Relaxed structures: Fd-3m LaRh2(110) on Cmc21 HfGeTe4(010)

2 cells of LaRh2(110) on 2 of HfGeTe4(010), with [001] along [100]; the film is strained by +4.4% and +2.3% in the plane and −3.2% along its normal. The learned potential PET-MAD placed the film on the substrate, for up to three pairs of terminations. DFT then relaxed up to 6 Å on each side of the interface, with the rest of the substrate held and the rest of the film rigid, and the same atoms of each slab alone.

The interface (12 Ge, 12 Hf, 20 La, 40 Rh and 48 Te atoms), relaxed in r2SCAN+rVV10:
132
Lattice="7.9606 0 0 0 11.0356 0 0 0 50.4" pbc="T T F"
Te 0.003 10.693 7.224
Te 3.983 10.693 7.224
Te 0.002 2.099 8.47
Te 3.982 2.099 8.47
Te 1.984 8.017 8.812
Te 5.965 8.017 8.812
Hf 1.988 0.031 9.351
Hf 5.969 0.031 9.351
Te 1.99 4.679 10.477
Te 5.97 4.679 10.477
Ge 3.977 7.636 10.576
Ge 7.958 7.636 10.576
Ge 1.988 2.111 11.254
Ge 5.969 2.111 11.254
Te -0.001 10.209 11.359
Te 3.98 10.209 11.359
Hf 0 5.528 12.478
Hf 3.98 5.528 12.478
Te 0 2.525 13.002
Te 3.98 2.525 13.002
Te 1.99 7.589 13.31
Te 5.97 7.589 13.31
Te 1.99 5.193 14.644
Te 5.97 5.193 14.644
Te 1.99 10.711 15.261
Te 5.97 10.711 15.261
Te 1.99 2.071 16.595
Te 5.97 2.071 16.595
Te 0 8.043 16.903
Te 3.98 8.043 16.903
Hf 0 0.01 17.427
Hf 3.98 0.01 17.427
Te 0 4.68 18.575
Te 3.98 4.68 18.575
Ge 1.99 7.607 18.65
Ge 5.97 7.607 18.65
Ge 0 2.09 19.353
Ge 3.98 2.09 19.353
Te 1.99 10.198 19.427
Te 5.97 10.198 19.427
Hf 1.99 5.528 20.576
Hf 5.97 5.528 20.576
Te 1.99 2.525 21.099
Te 5.97 2.525 21.099
Te 0 7.589 21.407
Te 3.98 7.589 21.407
Te 0 5.193 22.741
Te 3.98 5.193 22.741
Te 0 10.711 23.359
Te 3.98 10.711 23.359
Te 0 2.071 24.693
Te 3.98 2.071 24.693
Te 1.99 8.043 25.001
Te 5.97 8.043 25.001
Hf 1.989 0.009 25.492
Hf 5.974 0.018 25.502
Ge 0.014 7.652 26.729
Ge 3.972 7.646 26.78
Te 1.826 4.637 26.929
Te 6.112 4.683 26.868
Te 0.006 10.187 27.438
Ge 1.942 1.979 27.534
Ge 6.032 2.036 27.531
Te 3.982 10.221 27.469
Hf 3.967 5.455 28.644
Hf 0.074 6.027 28.976
Te 3.97 2.259 29.283
Te 0.002 1.84 29.418
Te 2.061 8.084 29.848
Te 5.996 8.084 29.758
Te 6.004 4.767 30.531
Te 1.992 4.885 30.785
Rh 3.999 6.634 31.049
Rh 0.017 8.597 31.428
Rh 3.617 0.913 31.5
Rh 0.004 3.346 31.523
La 7.135 0.479 32.293
La 4.47 9.183 32.457
La 4.587 3.222 32.837
Rh 1.786 10.321 32.846
La 6.926 6.419 32.946
Rh 1.947 7.579 32.943
Rh 1.722 1.97 33.009
Rh 1.691 4.755 33.267
Rh 3.842 0.597 34.125
Rh 7.619 3.286 34.133
Rh 3.888 6.175 34.089
Rh 7.722 8.987 34.093
La 0.72 0.567 35.385
Rh 5.767 1.962 35.419
Rh 5.765 4.749 35.45
Rh 5.753 7.557 35.447
La 2.817 8.932 35.396
Rh 5.769 10.28 35.378
La 2.74 3.286 35.55
La 0.888 6.2 35.561
Rh 3.781 0.617 36.725
Rh 7.757 3.379 36.724
Rh 3.781 6.135 36.725
Rh 7.757 8.897 36.724
La 6.732 0.62 38.034
Rh 1.792 2.001 38.033
La 4.805 3.377 38.036
Rh 1.789 4.759 38.032
La 6.732 6.138 38.034
Rh 1.792 7.519 38.033
La 4.805 8.895 38.036
Rh 1.789 10.276 38.032
Rh 3.81 0.617 39.387
Rh 7.731 3.376 39.387
Rh 3.81 6.135 39.387
Rh 7.731 8.893 39.387
La 0.835 0.616 40.503
La 2.738 3.377 40.504
La 0.835 6.133 40.503
La 2.738 8.895 40.504
Rh 5.767 2.007 40.708
Rh 5.773 4.764 40.708
Rh 5.767 7.525 40.708
Rh 5.773 10.282 40.708
Rh 3.832 0.622 42.011
Rh 7.711 3.376 42.016
Rh 3.832 6.139 42.011
Rh 7.711 8.894 42.016
Rh 1.798 2.001 42.959
Rh 1.786 4.763 42.959
Rh 1.798 7.519 42.959
Rh 1.786 10.281 42.959
La 7.038 0.663 43.197
La 4.466 3.422 43.217
La 7.038 6.181 43.197
La 4.466 8.94 43.217

The strained slab of Fd-3m LaRh2(110) alone (20 La and 40 Rh atoms), relaxed in r2SCAN+rVV10:
60
Lattice="7.9606 0 0 0 11.0356 0 0 0 25.6" pbc="T T F"
Rh 3.847 0.871 7.013
Rh 7.73 3.642 7.014
Rh 3.851 6.39 7.014
Rh 7.732 9.162 7.012
La 6.972 0.453 7.782
La 4.622 3.213 7.8
La 6.963 5.973 7.794
La 4.62 8.735 7.801
Rh 1.803 1.97 8.344
Rh 1.824 4.728 8.344
Rh 1.804 7.487 8.344
Rh 1.826 10.246 8.345
Rh 3.852 0.525 9.526
Rh 7.736 3.281 9.526
Rh 3.851 6.042 9.526
Rh 7.737 8.8 9.525
La 0.789 0.556 10.746
Rh 5.81 1.932 10.741
La 2.832 3.314 10.748
Rh 5.773 4.69 10.741
La 0.792 6.074 10.747
Rh 5.81 7.45 10.741
La 2.832 8.832 10.749
Rh 5.773 10.208 10.74
Rh 3.804 0.581 12.089
Rh 7.78 3.342 12.087
Rh 3.804 6.098 12.089
Rh 7.78 8.86 12.087
La 6.755 0.584 13.397
Rh 1.814 1.964 13.397
La 4.828 3.34 13.4
Rh 1.812 4.722 13.396
La 6.755 6.101 13.397
Rh 1.814 7.482 13.397
La 4.828 8.858 13.4
Rh 1.812 10.24 13.396
Rh 3.833 0.58 14.75
Rh 7.754 3.339 14.75
Rh 3.833 6.098 14.75
Rh 7.754 8.857 14.75
La 0.858 0.579 15.867
La 2.76 3.341 15.867
La 0.858 6.097 15.867
La 2.76 8.858 15.867
Rh 5.79 1.971 16.071
Rh 5.796 4.727 16.071
Rh 5.79 7.489 16.071
Rh 5.796 10.245 16.071
Rh 3.855 0.585 17.374
Rh 7.734 3.34 17.379
Rh 3.855 6.103 17.374
Rh 7.734 8.857 17.379
Rh 1.821 1.965 18.322
Rh 1.809 4.726 18.322
Rh 1.821 7.482 18.322
Rh 1.809 10.244 18.322
La 7.061 0.626 18.56
La 4.489 3.385 18.581
La 7.061 6.144 18.56
La 4.489 8.903 18.581

The interface (12 Ge, 12 Hf, 20 La, 40 Rh and 48 Te atoms), relaxed in r2SCAN+rVV10:
132
Lattice="7.9606 0 0 0 11.0356 0 0 0 50.4" pbc="T T F"
Te 0.003 10.693 6.687
Te 3.983 10.693 6.687
Te 0.002 2.099 7.933
Te 3.982 2.099 7.933
Te 1.984 8.017 8.275
Te 5.965 8.017 8.275
Hf 1.988 0.031 8.814
Hf 5.969 0.031 8.814
Te 1.99 4.679 9.94
Te 5.97 4.679 9.94
Ge 3.977 7.636 10.039
Ge 7.958 7.636 10.039
Ge 1.988 2.111 10.717
Ge 5.969 2.111 10.717
Te -0.001 10.209 10.822
Te 3.98 10.209 10.822
Hf 0 5.528 11.941
Hf 3.98 5.528 11.941
Te 0 2.525 12.465
Te 3.98 2.525 12.465
Te 1.99 7.589 12.773
Te 5.97 7.589 12.773
Te 1.99 5.193 14.107
Te 5.97 5.193 14.107
Te 1.99 10.711 14.724
Te 5.97 10.711 14.724
Te 1.99 2.071 16.058
Te 5.97 2.071 16.058
Te 0 8.043 16.366
Te 3.98 8.043 16.366
Hf 0 0.01 16.89
Hf 3.98 0.01 16.89
Te 0 4.68 18.038
Te 3.98 4.68 18.038
Ge 1.99 7.607 18.113
Ge 5.97 7.607 18.113
Ge 0 2.09 18.816
Ge 3.98 2.09 18.816
Te 1.99 10.198 18.89
Te 5.97 10.198 18.89
Hf 1.99 5.528 20.039
Hf 5.97 5.528 20.039
Te 1.99 2.525 20.562
Te 5.97 2.525 20.562
Te 0 7.589 20.87
Te 3.98 7.589 20.87
Te 0 5.193 22.204
Te 3.98 5.193 22.204
Te 0 10.711 22.822
Te 3.98 10.711 22.822
Te 0 2.071 24.155
Te 3.98 2.071 24.155
Te 1.99 8.043 24.464
Te 5.97 8.043 24.464
Hf 5.998 0.005 24.95
Hf 1.981 0.012 24.954
Te 1.99 4.724 26.218
Ge 3.963 7.624 26.219
Te 6.131 4.675 26.252
Ge 0.01 7.626 26.284
Ge 6.185 2.031 26.835
Ge 2.115 2.103 26.872
Te 3.97 10.213 26.937
Te 0.005 10.227 26.968
Hf 4.068 5.488 28.074
Hf 0.071 5.545 28.376
Te 4.256 2.53 28.626
Te 0.155 2.385 28.673
Te 5.628 7.617 29.061
Te 1.315 7.871 29.502
Te 2.33 4.773 30.124
La 3.296 10.233 30.291
Rh 3.523 7.124 30.69
Rh 3.716 1.578 30.947
Te 7.117 4.604 31.012
La 6.453 1.43 32.062
Rh 1.549 8.762 32.119
Rh 1.58 3.198 32.164
La 6.532 7.733 32.155
Rh 1.599 0.513 32.399
Rh 1.565 6.043 32.364
La 4.431 4.598 32.498
Rh 3.681 7.405 33.399
Rh 3.588 2.006 33.529
Rh 7.596 10.152 33.458
Rh 7.571 4.624 33.6
La 3.04 10.191 34.366
Rh 5.633 0.546 34.796
La 0.613 1.782 34.813
Rh 5.622 6.049 34.8
La 0.684 7.574 34.802
Rh 5.625 8.776 34.803
Rh 5.605 3.264 34.866
La 2.386 4.674 34.871
Rh 3.557 7.399 36.019
Rh 3.575 1.861 36.077
Rh 7.602 10.18 36.099
Rh 7.534 4.668 36.161
Rh 1.618 0.519 37.388
La 6.56 1.899 37.389
Rh 1.62 3.279 37.389
La 4.634 4.655 37.392
Rh 1.618 6.037 37.388
La 6.56 7.417 37.389
Rh 1.62 8.797 37.389
La 4.634 10.173 37.392
Rh 3.627 1.897 38.663
Rh 7.572 4.655 38.735
Rh 3.627 7.414 38.663
Rh 7.572 10.173 38.735
La 0.615 1.897 39.957
La 2.662 4.657 40.01
La 0.615 7.414 39.957
La 2.662 10.175 40.01
Rh 5.553 0.492 40.071
Rh 5.554 3.311 40.066
Rh 5.553 6.01 40.071
Rh 5.554 8.829 40.066
Rh 3.567 1.897 41.226
Rh 3.567 7.414 41.226
Rh 7.547 4.657 41.355
Rh 7.547 10.175 41.355
Rh 1.563 0.546 42.402
Rh 1.566 3.264 42.396
Rh 1.563 6.064 42.402
Rh 1.566 8.782 42.396
La 6.418 1.924 42.55
La 6.418 7.442 42.55
La 3.888 4.68 43.249
La 3.888 10.198 43.249
Rh 3.652 1.936 43.732
Rh 3.652 7.454 43.732

The strained slab of Fd-3m LaRh2(110) alone (20 La and 40 Rh atoms), relaxed in r2SCAN+rVV10:
60
Lattice="7.9606 0 0 0 11.0356 0 0 0 26.88" pbc="T T F"
La 3.411 10.171 6.87
Rh 3.507 1.536 7.239
Rh 3.519 7.779 7.243
La 4.169 4.648 8.249
La 6.359 1.54 8.56
La 6.359 7.764 8.557
Rh 1.699 3.265 8.657
Rh 1.695 6.017 8.654
Rh 1.535 0.529 8.764
Rh 1.538 8.754 8.768
Rh 7.614 4.633 9.732
Rh 3.683 1.933 9.805
Rh 3.685 7.337 9.805
Rh 7.539 10.157 9.798
La 2.894 10.151 10.86
Rh 5.632 3.289 11.006
Rh 5.633 5.981 11.007
Rh 5.628 0.514 11.13
La 0.652 1.859 11.099
La 0.65 7.408 11.097
Rh 5.629 8.756 11.132
La 2.614 4.634 11.159
Rh 3.613 1.9 12.365
Rh 7.592 4.633 12.357
Rh 3.615 7.365 12.365
Rh 7.641 10.152 12.403
Rh 1.668 0.496 13.683
La 6.61 1.876 13.684
Rh 1.67 3.256 13.684
La 4.683 4.632 13.687
Rh 1.668 6.014 13.683
La 6.61 7.393 13.684
Rh 1.67 8.774 13.684
La 4.683 10.15 13.687
Rh 3.677 1.873 14.959
Rh 7.622 4.632 15.03
Rh 3.677 7.391 14.959
Rh 7.622 10.15 15.03
La 0.665 1.873 16.252
La 2.711 4.634 16.305
La 0.665 7.391 16.252
La 2.711 10.151 16.305
Rh 5.602 0.469 16.366
Rh 5.604 3.288 16.361
Rh 5.602 5.986 16.366
Rh 5.604 8.806 16.361
Rh 3.617 1.873 17.521
Rh 3.617 7.391 17.521
Rh 7.596 4.634 17.65
Rh 7.596 10.152 17.65
Rh 1.612 0.523 18.697
Rh 1.615 3.241 18.691
Rh 1.612 6.04 18.697
Rh 1.615 8.759 18.691
La 6.467 1.901 18.845
La 6.467 7.419 18.845
La 3.937 4.657 19.544
La 3.937 10.175 19.544
Rh 3.702 1.913 20.027
Rh 3.702 7.43 20.027

The interface (12 Ge, 12 Hf, 20 La, 40 Rh and 48 Te atoms), relaxed in r2SCAN+rVV10:
132
Lattice="7.9606 0 0 0 11.0356 0 0 0 50.4" pbc="T T F"
Te 0.003 10.693 6.859
Te 3.983 10.693 6.859
Te 0.002 2.099 8.105
Te 3.982 2.099 8.105
Te 1.984 8.017 8.447
Te 5.965 8.017 8.447
Hf 1.988 0.031 8.986
Hf 5.969 0.031 8.986
Te 1.99 4.679 10.112
Te 5.97 4.679 10.112
Ge 3.977 7.636 10.211
Ge 7.958 7.636 10.211
Ge 1.988 2.111 10.889
Ge 5.969 2.111 10.889
Te -0.001 10.209 10.994
Te 3.98 10.209 10.994
Hf 0 5.528 12.113
Hf 3.98 5.528 12.113
Te 0 2.525 12.637
Te 3.98 2.525 12.637
Te 1.99 7.589 12.945
Te 5.97 7.589 12.945
Te 1.99 5.193 14.279
Te 5.97 5.193 14.279
Te 1.99 10.711 14.896
Te 5.97 10.711 14.896
Te 1.99 2.071 16.23
Te 5.97 2.071 16.23
Te 0 8.043 16.538
Te 3.98 8.043 16.538
Hf 0 0.01 17.062
Hf 3.98 0.01 17.062
Te 0 4.68 18.211
Te 3.98 4.68 18.211
Ge 1.99 7.607 18.285
Ge 5.97 7.607 18.285
Ge 0 2.09 18.988
Ge 3.98 2.09 18.988
Te 1.99 10.198 19.062
Te 5.97 10.198 19.062
Hf 1.99 5.528 20.211
Hf 5.97 5.528 20.211
Te 1.99 2.525 20.734
Te 5.97 2.525 20.734
Te 0 7.589 21.042
Te 3.98 7.589 21.042
Te 0 5.193 22.376
Te 3.98 5.193 22.376
Te 0 10.711 22.994
Te 3.98 10.711 22.994
Te 0 2.071 24.328
Te 3.98 2.071 24.328
Te 1.99 8.043 24.636
Te 5.97 8.043 24.636
Hf 1.976 11.032 25.107
Hf 5.98 11.028 25.118
Te 2.016 4.702 26.441
Te 5.988 4.743 26.39
Ge 3.996 7.611 26.441
Ge 7.947 7.616 26.428
Ge 1.994 2.053 26.917
Ge 5.98 2.122 26.956
Te 3.963 10.208 27.121
Te 7.933 10.207 27.144
Hf 7.957 5.558 28.392
Hf 4.043 5.598 28.501
Te 3.926 2.446 28.689
Te 0.115 2.445 28.821
Te 1.938 7.641 28.899
Te 5.917 7.672 29.585
La 5.67 10.985 29.998
Te 6.033 4.448 30.284
Te 2.596 4.731 30.878
Rh 4.928 6.426 31.761
La 1.658 1.689 31.991
Rh 4.842 0.858 32.138
La 1.83 8.189 32.069
Rh 4.841 9.094 32.077
Rh 4.669 3.538 32.321
La 7.935 5.132 32.549
Rh 6.905 2.348 33.264
Rh 6.841 7.688 33.281
Rh 2.875 10.473 33.261
Rh 2.905 5.323 33.421
La 6.311 10.556 34.212
Rh 0.951 0.928 34.601
La 3.885 2.144 34.72
Rh 0.98 3.666 34.682
La 5.661 5.019 34.724
La 3.983 7.95 34.684
Rh 0.885 9.2 34.675
Rh 0.936 6.507 34.777
Rh 6.871 2.297 35.883
Rh 6.812 7.829 35.897
Rh 2.937 10.563 35.9
Rh 2.911 5.056 35.97
Rh 4.881 0.926 37.244
La 1.862 2.305 37.245
Rh 4.883 3.686 37.245
La 7.896 5.062 37.248
Rh 4.881 6.444 37.244
La 1.862 7.823 37.245
Rh 4.883 9.204 37.245
La 7.896 10.579 37.248
Rh 6.868 2.305 38.547
Rh 2.892 5.061 38.549
Rh 6.868 7.823 38.547
Rh 2.892 10.579 38.549
Rh 0.902 0.927 39.925
La 3.849 2.306 39.904
Rh 0.903 3.684 39.926
La 5.901 5.066 39.901
Rh 0.902 6.445 39.925
La 3.849 7.823 39.904
Rh 0.903 9.201 39.926
La 5.901 10.584 39.901
Rh 6.951 2.304 41.152
Rh 2.811 5.065 41.16
Rh 6.951 7.822 41.152
Rh 2.811 10.582 41.16
Rh 4.884 0.92 42.365
Rh 4.881 3.682 42.365
Rh 4.884 6.438 42.365
Rh 4.881 9.2 42.365
La 2.091 2.308 42.888
La 7.667 5.066 42.881
La 2.091 7.826 42.888
La 7.667 10.584 42.881
Rh 6.886 2.309 43.613
Rh 2.89 5.063 43.622
Rh 6.886 7.827 43.613
Rh 2.89 10.581 43.622

The strained slab of Fd-3m LaRh2(110) alone (20 La and 40 Rh atoms), relaxed in r2SCAN+rVV10:
60
Lattice="7.9606 0 0 0 11.0356 0 0 0 25.6" pbc="T T F"
La 7.56 5.395 7.048
La 7.554 10.914 7.046
La 2.109 2.633 7.068
La 2.109 8.154 7.067
Rh 4.733 1.151 7.336
Rh 4.974 3.908 7.332
Rh 4.733 6.669 7.336
Rh 4.976 9.425 7.332
Rh 6.93 2.348 8.234
Rh 2.781 5.104 8.235
Rh 6.93 7.865 8.234
Rh 2.78 10.62 8.234
Rh 0.872 0.954 9.538
Rh 0.874 3.719 9.54
Rh 0.873 6.472 9.539
Rh 0.873 9.237 9.54
La 3.894 2.299 9.743
La 5.816 5.058 9.745
La 3.894 7.817 9.742
La 5.816 10.576 9.746
Rh 6.881 2.318 10.87
Rh 2.829 5.079 10.872
Rh 6.881 7.836 10.87
Rh 2.829 10.597 10.871
Rh 4.856 0.933 12.222
La 1.838 2.312 12.223
Rh 4.858 3.693 12.223
La 7.872 5.068 12.226
Rh 4.856 6.45 12.222
La 1.838 7.83 12.223
Rh 4.858 9.21 12.223
La 7.872 10.586 12.226
Rh 6.843 2.312 13.525
Rh 2.868 5.068 13.527
Rh 6.843 7.83 13.525
Rh 2.868 10.586 13.527
Rh 0.877 0.934 14.903
La 3.825 2.312 14.882
Rh 0.879 3.69 14.904
La 5.876 5.072 14.879
Rh 0.877 6.452 14.903
La 3.825 7.83 14.882
Rh 0.879 9.208 14.904
La 5.876 10.59 14.879
Rh 6.927 2.311 16.13
Rh 2.786 5.071 16.138
Rh 6.927 7.829 16.13
Rh 2.786 10.589 16.138
Rh 4.86 0.927 17.343
Rh 4.856 3.689 17.343
Rh 4.86 6.445 17.343
Rh 4.856 9.207 17.343
La 2.067 2.315 17.866
La 7.643 5.073 17.859
La 2.067 7.832 17.866
La 7.643 10.59 17.859
Rh 6.862 2.316 18.591
Rh 2.866 5.07 18.6
Rh 6.862 7.833 18.591
Rh 2.866 10.588 18.6
